Relaxed crystal structures

RuBr3 (R-3), relaxed in r2SCAN+rVV10:
{"group": "R-3", "cell": {"a": 6.351, "c": 18.046}, "sites": [["Ru", "6c", 0, 0, 0.3336], ["Br", "18f", 0.3527, 0.3514, 0.079]]}

K2PdBr5 (P4/mmm), relaxed in r2SCAN+rVV10:
{"group": "P4/mmm", "cell": {"a": 7.133, "c": 5.146}, "sites": [["K", "2e", 0, 0.5, 0.5], ["Pd", "1a", 0, 0, 0], ["Br", "1b", 0, 0, 0.5], ["Br", "4j", 0.2465, 0.2465, 0]]}

KPdBr3 (Pnma), relaxed in r2SCAN+rVV10:
{"group": "Pnma", "cell": {"a": 7.238, "b": 10.384, "c": 7.196}, "sites": [["K", "4c", 0.0392, 0.25, 0.9899], ["Pd", "4b", 0, 0, 0.5], ["Br", "4c", 0.504, 0.25, 0.0393], ["Br", "8d", 0.2877, 0.0207, 0.7125]]}

K2MoBr5 (P4/mmm), relaxed in r2SCAN+rVV10:
{"group": "P4/mmm", "cell": {"a": 7.367, "c": 5.058}, "sites": [["K", "2e", 0, 0.5, 0.5], ["Mo", "1a", 0, 0, 0], ["Br", "1b", 0, 0, 0.5], ["Br", "4j", 0.2491, 0.2491, 0]]}

RuTcBr6 (P-31m), relaxed in r2SCAN+rVV10:
{"group": "P-31m", "cell": {"a": 6.45, "c": 6.045}, "sites": [["Tc", "1a", 0, 0, 0], ["Ru", "1b", 0, 0, 0.5], ["Br", "6k", 0.3126, 0, 0.2506]]}

RuReBr6 (P-31m), relaxed in r2SCAN+rVV10:
{"group": "P-31m", "cell": {"a": 6.474, "c": 6.006}, "sites": [["Re", "1a", 0, 0, 0], ["Ru", "1b", 0, 0, 0.5], ["Br", "6k", 0.3132, 0, 0.2495]]}

K2PdBr4 (I4/mmm), relaxed in r2SCAN+rVV10:
{"group": "I4/mmm", "cell": {"a": 5.189, "c": 15.929}, "sites": [["K", "4e", 0, 0, 0.3641], ["Pd", "2a", 0, 0, 0], ["Br", "4c", 0, 0.5, 0], ["Br", "4e", 0, 0, 0.1613]]}

KTcBr5 (C2/m), relaxed in r2SCAN+rVV10:
{"group": "C2/m", "cell": {"a": 11.878, "b": 5.174, "c": 7.243, "beta": 111.07}, "sites": [["K", "2d", 0, 0.5, 0.5], ["Tc", "2a", 0, 0, 0], ["Br", "2b", 0, 0.5, 0], ["Br", "4i", 0.1679, 0, 0.3269], ["Br", "4i", 0.1454, 0, 0.8249]]}

KMoBr4 (P2/c), relaxed in r2SCAN+rVV10:
{"group": "P2/c", "cell": {"a": 6.665, "b": 8.647, "c": 6.717, "beta": 87.13}, "sites": [["K", "2f", 0.5, 0.6271, 0.25], ["Mo", "2e", 0, 0.1183, 0.25], ["Br", "4g", 0.2226, 0.9062, 0.4196], ["Br", "4g", 0.2241, 0.3305, 0.3824]]}

RhRuBr6 (P-31m), relaxed in r2SCAN+rVV10:
{"group": "P-31m", "cell": {"a": 6.431, "c": 6.011}, "sites": [["Ru", "1a", 0, 0, 0], ["Rh", "1b", 0, 0, 0.5], ["Br", "6k", 0.3105, 0, 0.252]]}

RuIrBr6 (P-31m), relaxed in r2SCAN+rVV10:
{"group": "P-31m", "cell": {"a": 6.461, "c": 5.955}, "sites": [["Ru", "1a", 0, 0, 0], ["Ir", "1b", 0, 0, 0.5], ["Br", "6k", 0.3114, 0, 0.2527]]}

KMoBr4 (Cmcm), relaxed in r2SCAN+rVV10:
{"group": "Cmcm", "cell": {"a": 5.284, "b": 14.518, "c": 9.867}, "sites": [["K", "4c", 0, 0.7017, 0.25], ["Mo", "4a", 0, 0, 0], ["Br", "4b", 0, 0.5, 0], ["Br", "4c", 0, 0.938, 0.25], ["Br", "8f", 0, 0.1709, 0.0619]]}
